Relaxed structures from a DFT study of interstitial H in amorphous In-Zn oxide (In:Zn = 5:1)

They can include metastable forms and reference structures, such as a clean host or a free molecule. Learned potentials proposed many of the starting structures, and made any amorphous part.

A periodic cell (HIn60O102Zn12, charge -1), relaxed in r2SCAN:
175
Lattice="13.2983 0 0 0 13.2983 0 0 0 13.2983" pbc="T T T"
O 5.928 11.141 0.165
Zn 6.3 13.078 0.214
In 12.506 5.352 0.274
In 0.675 11.712 0.289
In 6.849 5.372 0.353
In 7.985 10.448 0.361
In 4.184 7.418 0.495
O 0.775 0.659 0.589
O 0.512 3.735 0.589
O 8.709 8.412 0.593
In 10.943 9.044 0.666
O 2.836 12.115 0.79
O 3.317 2.63 0.884
O 12.969 9.847 0.929
In 10.175 13.076 0.912
O 0.544 6.819 1.018
O 2.862 8.867 1.167
O 10.054 10.939 1.278
O 3.403 5.474 1.405
O 5.959 7.077 1.661
O 6.16 0.939 1.76
O 11.467 1.447 1.8
Zn 10.516 3.347 1.758
O 8.622 5.734 1.907
In 5.057 2.585 2.141
In 1.909 3.849 2.107
O 6.087 4.413 2.104
O 11.654 4.852 2.319
In 7.846 7.804 2.465
O 0.629 11.869 2.462
Zn 10.443 6.321 2.621
O 7.647 9.98 2.623
In 0.08 0.665 2.659
O 8.977 2.656 2.679
O 10.466 8.255 2.727
Zn 2.588 11.843 2.743
Zn 4.837 5.86 2.835
In 1.309 7.31 2.811
O 9.259 13.014 2.832
Zn 12.931 10.273 2.915
In 7.52 0.961 3.261
O 0.767 2.498 3.344
In 7.798 4.352 3.339
In 9.493 10.877 3.331
O 3.56 3.21 3.504
O 1.113 5.302 3.575
O 2.841 0.214 3.696
O 3.068 7.394 3.831
O 0.141 8.642 3.827
O 3.886 10.917 3.801
In 10.391 1.313 3.881
O 11.984 13.292 4.003
O 6.414 2.684 4.166
O 11.378 10.474 4.201
O 6.432 12.689 4.223
In 12.484 4.574 4.323
O 7.668 6.78 4.312
In 6.387 10.538 4.315
O 5.585 8.704 4.585
O 11.039 6.175 4.654
In 11.557 8.304 4.742
In 2.199 1.891 4.776
O 11.301 2.938 4.815
O 4.799 5.506 4.752
In 3.573 9.141 4.845
In 4.412 12.796 4.91
In 2.635 5.578 5.041
O 8.616 1.093 5.098
O 8.395 10.912 5.2
In 4.774 3.416 5.302
O 8.391 4.388 5.288
Zn 6.03 7.007 5.367
In 11.926 12.033 5.587
In 9.157 6.229 5.752
O 4.034 1.341 5.893
O 2.668 3.703 5.998
O 9.846 8.248 6.01
In 7.596 12.778 6.135
O 0.694 1.373 6.192
O 5.35 11.425 6.204
In 7.705 2.733 6.257
O 13.256 4.748 6.309
O 0.365 11.47 6.545
O 10.86 0.295 6.586
O 2.108 6.762 6.566
Zn 9.202 9.985 6.714
In 11.26 2.327 6.762
O 12.465 8.207 6.825
O 3.323 9.364 6.86
O 6.609 1.172 7.029
O 5.672 3.655 7.179
O 10.925 10.902 7.175
O 5.657 7.123 7.284
In 1.05 3.196 7.354
O 9.394 2.871 7.47
In 0.231 6.485 7.502
In 1.08 13.188 7.631
In 4.636 1.552 7.907
O 9.022 6.22 7.872
In 3.462 7.52 7.919
In 12.816 10.041 7.884
In 4.26 10.89 8.004
In 10.508 7.719 8.053
O 12.436 2.704 8.346
O 2.318 1.686 8.393
O 8.705 9.112 8.406
In 10.578 12.636 8.394
H 7.146 1.252 8.461
In 5.813 5.296 8.473
Zn 6.885 8.382 8.451
O 2.547 12.047 8.569
O 5.105 12.851 8.63
In 7.21 12.037 8.768
O 11.922 6.198 8.91
O 12.688 12.818 8.931
O 6.096 10.176 8.998
O 1.449 7.177 9.115
O 1.126 4.211 9.224
O 7.498 1.258 9.412
O 3.996 5.919 9.371
O 11.45 9.106 9.386
In 9.118 2.638 9.458
O 7.26 4.145 9.609
O 3.803 8.839 9.562
O 0.686 10.279 9.596
O 6.679 6.94 9.804
O 9.274 11.742 9.809
O 10.311 0.895 9.873
In 12.295 4.132 9.873
O 4.708 2.135 9.952
In 8.557 5.806 9.952
In 1.985 2.406 10.326
O 10.184 4.235 10.318
In 1.882 8.77 10.409
In 9.496 9.654 10.389
In 1.896 11.819 10.546
In 4.717 0.056 10.647
In 1.854 5.664 10.574
In 12.233 0.436 10.741
O 9.718 7.4 10.681
In 4.809 7.33 10.8
O 6.75 12.453 10.838
In 11.84 7.2 10.873
In 6.421 2.721 11.018
O 13.175 2.277 11.118
Zn 12.489 10.238 11.063
O 4.022 11.412 11.147
In 8.729 0.057 11.22
O 2.446 0.52 11.224
In 5.979 10.438 11.17
O 13.027 5.467 11.413
O 2.654 3.969 11.489
O 0.034 8.454 11.502
O 8.411 2.205 11.62
O 13.286 12.059 11.627
O 7.858 9.794 11.655
O 2.622 7.238 11.844
O 10.84 9.916 12.007
Zn 9.491 3.748 12.176
O 8.362 5.392 12.221
O 1.897 10.265 12.232
O 4.948 8.861 12.293
O 11.132 0.546 12.546
O 5.133 6.057 12.472
O 4.933 0.775 12.576
Zn 9.264 7.058 12.646
O 5.936 3.542 12.848
In 3.987 4.29 12.945
O 11.203 7.024 13.094
In 12.598 2.136 13.226
O 11.064 3.681 13.209
In 3.85 10.506 13.195
O 8.332 12.698 13.202
In 2.93 0.783 13.288
In 1.111 8.479 13.261

A periodic cell (HIn60O102Zn12, charge -1), relaxed in HSE06:
175
Lattice="13.2983 0 0 0 13.2983 0 0 0 13.2983" pbc="T T T"
O 5.938 11.119 0.155
Zn 6.293 13.062 0.226
In 6.823 5.344 0.323
In 12.509 5.363 0.284
In 0.679 11.718 0.292
In 7.983 10.433 0.354
In 4.173 7.395 0.473
O 0.777 0.662 0.586
O 0.504 3.746 0.608
O 8.689 8.406 0.62
In 10.946 9.049 0.671
O 2.82 12.093 0.773
O 3.324 2.605 0.873
O 12.977 9.864 0.924
In 10.143 13.084 0.889
O 0.546 6.839 1.032
O 2.898 8.869 1.12
O 10.019 10.946 1.26
O 3.402 5.433 1.38
O 5.939 7.025 1.641
O 6.174 0.922 1.782
O 11.462 1.456 1.82
Zn 10.55 3.36 1.77
O 8.596 5.747 1.964
In 1.914 3.827 2.109
O 6.107 4.343 2.059
In 5.037 2.535 2.151
O 11.653 4.882 2.338
In 7.777 7.801 2.462
O 0.612 11.898 2.46
In 0.048 0.67 2.647
Zn 10.419 6.349 2.625
O 8.991 2.649 2.671
O 10.542 8.283 2.707
O 7.643 9.975 2.652
Zn 2.578 11.897 2.741
Zn 4.836 5.759 2.789
O 9.262 13.023 2.818
In 1.238 7.291 2.853
Zn 12.918 10.29 2.914
In 7.522 0.948 3.282
O 0.821 2.446 3.321
In 7.803 4.298 3.313
In 9.484 10.882 3.317
O 3.579 3.216 3.492
O 1.1 5.281 3.584
O 2.945 0.259 3.67
O 0.114 8.662 3.841
O 3.809 10.942 3.834
In 10.398 1.329 3.858
O 2.97 7.434 3.884
O 11.991 0.035 4.048
O 6.412 2.676 4.168
O 11.361 10.512 4.203
O 6.468 12.681 4.278
In 12.449 4.617 4.354
O 7.676 6.914 4.358
In 6.431 10.529 4.393
O 5.541 8.736 4.563
O 4.774 5.511 4.714
O 11.016 6.205 4.662
In 11.547 8.331 4.744
In 2.222 1.875 4.774
O 11.309 2.947 4.819
In 3.545 9.176 4.85
In 4.439 12.789 4.914
In 2.623 5.586 5.043
O 8.639 1.128 5.092
O 8.425 10.925 5.207
In 4.768 3.425 5.297
O 8.323 4.444 5.271
Zn 5.988 7.032 5.343
In 11.914 12.05 5.604
In 9.135 6.27 5.744
O 4.058 1.34 5.905
O 2.662 3.696 5.969
O 9.881 8.267 6.034
O 0.739 1.37 6.2
O 5.304 11.389 6.198
In 7.68 12.825 6.154
In 7.699 2.774 6.26
O 13.268 4.774 6.31
O 10.844 0.291 6.631
O 2.132 6.699 6.619
O 0.343 11.496 6.568
Zn 9.227 10 6.733
In 11.234 2.319 6.754
O 12.491 8.214 6.838
O 3.311 9.344 6.87
O 6.65 1.196 7.045
O 5.687 3.684 7.149
O 10.947 10.915 7.196
In 1.053 3.202 7.344
O 5.655 7.12 7.276
O 9.387 2.889 7.466
In 0.241 6.495 7.517
In 1.081 13.2 7.652
In 4.671 1.531 7.898
O 9.051 6.236 7.861
In 3.471 7.512 7.929
In 12.827 10.039 7.887
In 4.233 10.884 7.992
In 10.527 7.726 8.057
O 12.417 2.749 8.308
O 2.302 1.696 8.409
O 8.704 9.114 8.417
In 10.606 12.626 8.431
H 7.192 1.24 8.466
In 5.816 5.308 8.456
Zn 6.883 8.379 8.454
O 2.53 12.034 8.575
O 5.09 12.838 8.617
In 7.182 11.989 8.723
O 11.931 6.215 8.921
O 6.065 10.163 8.995
O 12.701 12.848 8.961
O 1.447 7.155 9.138
O 1.109 4.207 9.224
O 7.542 1.27 9.412
O 4.018 5.912 9.364
O 11.443 9.108 9.387
In 9.163 2.628 9.452
O 7.276 4.17 9.573
O 3.787 8.807 9.574
O 0.69 10.256 9.596
In 12.291 4.157 9.847
O 6.681 6.933 9.8
O 9.274 11.735 9.799
O 10.32 0.878 9.907
O 4.768 2.099 9.926
In 8.565 5.815 9.934
In 1.934 2.393 10.326
O 10.188 4.237 10.303
In 1.876 8.747 10.417
In 9.499 9.654 10.39
In 1.9 11.8 10.549
In 4.718 0.046 10.64
In 1.839 5.648 10.584
O 9.721 7.387 10.688
In 12.237 0.422 10.779
In 4.807 7.312 10.794
O 6.735 12.432 10.785
In 11.837 7.2 10.889
In 6.458 2.749 10.959
O 13.164 2.268 11.118
Zn 12.501 10.218 11.077
O 4.026 11.407 11.146
In 8.669 0.054 11.164
O 2.438 0.514 11.215
In 5.979 10.428 11.164
O 13.012 5.46 11.416
O 2.653 3.947 11.467
O 0.037 8.434 11.518
O 8.422 2.215 11.599
O 0 12.041 11.634
O 7.863 9.804 11.65
O 2.611 7.214 11.845
O 10.841 9.88 12.009
Zn 9.505 3.757 12.166
O 8.359 5.394 12.24
O 1.902 10.248 12.213
O 4.957 8.846 12.271
O 5.111 6.04 12.464
O 11.209 0.541 12.603
O 4.909 0.719 12.583
Zn 9.262 7.065 12.653
O 5.925 3.542 12.772
In 3.982 4.254 12.923
O 11.202 7.024 13.105
In 12.611 2.149 13.23
O 11.073 3.687 13.217
In 3.851 10.491 13.176
O 8.333 12.714 13.154
In 2.921 0.763 13.274
In 1.121 8.486 13.271

A periodic cell (In60O102Zn12), relaxed in r2SCAN:
174
Lattice="13.2983 0 0 0 13.2983 0 0 0 13.2983" pbc="T T T"
Zn 6.258 13.049 0.137
O 5.839 11.124 0.25
In 12.47 5.341 0.273
In 7.939 10.471 0.308
In 0.616 11.671 0.254
In 6.837 5.364 0.373
O 0.68 0.627 0.524
In 4.211 7.453 0.521
O 8.712 8.44 0.532
O 0.459 3.714 0.573
In 10.904 9.049 0.66
O 3.195 2.687 0.763
O 2.768 12.119 0.801
O 12.943 9.805 0.908
O 0.546 6.785 0.983
In 10.146 13.084 0.99
O 2.827 8.855 1.165
O 10.075 10.96 1.304
O 3.419 5.479 1.398
O 6.273 1.042 1.633
O 11.46 1.409 1.694
O 5.978 7.063 1.666
In 5.061 2.63 1.753
Zn 10.552 3.279 1.83
O 8.657 5.718 1.883
In 1.889 3.845 2.074
O 6.141 4.389 2.15
O 11.645 4.843 2.352
In 7.923 7.779 2.415
O 0.585 11.851 2.428
O 7.618 9.947 2.47
In 0.038 0.662 2.611
Zn 10.47 6.334 2.64
O 10.333 8.274 2.747
Zn 2.532 11.789 2.737
O 9.035 2.618 2.829
Zn 4.848 5.822 2.83
In 1.298 7.299 2.775
Zn 12.901 10.252 2.885
O 9.224 13.019 2.955
In 7.49 1.032 3.224
O 0.786 2.466 3.298
In 9.47 10.809 3.315
O 3.65 3.06 3.387
In 7.862 4.4 3.376
O 1.126 5.28 3.552
O 2.699 0.106 3.81
O 3.05 7.387 3.805
O 0.106 8.615 3.79
O 3.881 10.864 3.798
In 6.214 10.479 3.929
O 6.28 12.643 3.942
O 11.943 13.262 3.917
In 10.322 1.231 4.117
O 11.37 10.47 4.188
O 6.557 2.761 4.32
In 12.468 4.61 4.338
O 7.654 6.76 4.277
O 5.526 8.713 4.6
In 2.218 1.906 4.729
O 11.059 6.237 4.671
O 11.317 2.937 4.843
O 4.77 5.492 4.753
In 11.548 8.354 4.792
In 3.505 9.086 4.895
In 4.348 12.785 4.871
O 8.235 10.742 5.044
In 2.594 5.607 5.063
O 8.343 1.019 5.234
In 4.78 3.395 5.194
O 8.565 4.428 5.296
Zn 6.028 7.018 5.335
In 11.962 12.046 5.54
In 9.154 6.327 5.76
In 7.397 12.526 5.806
O 4.188 1.341 5.92
O 2.72 3.697 5.958
O 9.822 8.331 6.045
O 0.747 1.429 6.175
In 7.691 2.818 6.212
O 5.451 11.635 6.22
O 0.085 4.878 6.255
O 10.855 0.381 6.4
O 2.151 6.933 6.507
O 0.405 11.492 6.487
In 11.19 2.382 6.81
O 12.462 8.306 6.836
Zn 9.127 10.126 6.751
O 3.446 9.468 6.896
O 10.929 10.978 7.118
O 5.767 3.422 7.167
In 1.036 3.266 7.314
O 5.67 7.07 7.253
O 9.28 2.81 7.481
In 0.253 6.614 7.479
O 8.407 12.171 7.503
In 1.053 13.213 7.583
O 9.025 6.258 7.874
In 3.527 7.564 7.916
In 12.778 10.162 7.896
In 4.421 1.694 8.003
In 4.336 11.046 7.996
In 10.476 7.812 8.085
O 12.435 2.808 8.289
In 10.373 12.71 8.264
O 2.281 1.787 8.402
O 8.708 9.168 8.444
In 5.828 5.271 8.452
Zn 6.885 8.49 8.517
O 2.604 12.187 8.534
O 5.163 13.081 8.606
O 12.638 12.81 8.824
O 11.931 6.291 8.889
O 6.123 10.364 8.99
O 1.503 7.233 9.076
In 7.175 12.398 9.116
O 1.068 4.266 9.196
O 4.019 5.895 9.32
O 11.435 9.239 9.389
In 8.992 2.641 9.48
O 0.752 10.307 9.544
O 7.487 1.193 9.632
O 7.21 4.157 9.639
O 3.879 8.83 9.586
O 10.353 1.014 9.707
In 12.217 4.215 9.814
O 6.67 6.987 9.779
In 8.533 5.845 9.929
O 4.632 2.222 10.044
O 9.29 11.888 10.018
In 1.851 2.464 10.341
O 10.121 4.262 10.274
In 1.933 8.816 10.398
In 9.459 9.772 10.406
In 1.848 11.864 10.496
In 1.753 5.725 10.552
O 9.709 7.442 10.642
In 4.611 0.128 10.701
In 12.157 0.404 10.65
In 4.804 7.3 10.799
In 11.804 7.248 10.892
Zn 12.463 10.235 11.023
O 13.079 2.26 11.08
In 6.425 2.662 11.072
O 3.927 11.449 11.091
O 6.556 12.494 11.116
O 2.367 0.563 11.184
In 5.883 10.439 11.151
In 8.893 0.225 11.376
O 12.96 5.484 11.394
O 0.049 8.464 11.442
O 2.532 4.037 11.462
O 7.772 9.794 11.623
O 13.227 12.057 11.58
O 8.418 2.321 11.767
O 2.61 7.236 11.821
O 10.829 9.879 12.009
Zn 9.497 3.867 12.188
O 8.305 5.448 12.2
O 1.86 10.271 12.231
O 4.889 8.874 12.287
O 10.92 0.491 12.428
O 5.138 6.074 12.477
Zn 9.24 7.1 12.588
O 4.795 0.79 12.67
O 5.821 3.523 12.916
In 3.892 4.385 12.857
O 11.18 7.023 13.099
In 12.526 2.135 13.167
In 1.094 8.453 13.227
In 3.796 10.528 13.197
In 2.788 0.789 13.275
O 11.027 3.692 13.252
O 8.309 12.687 13.275
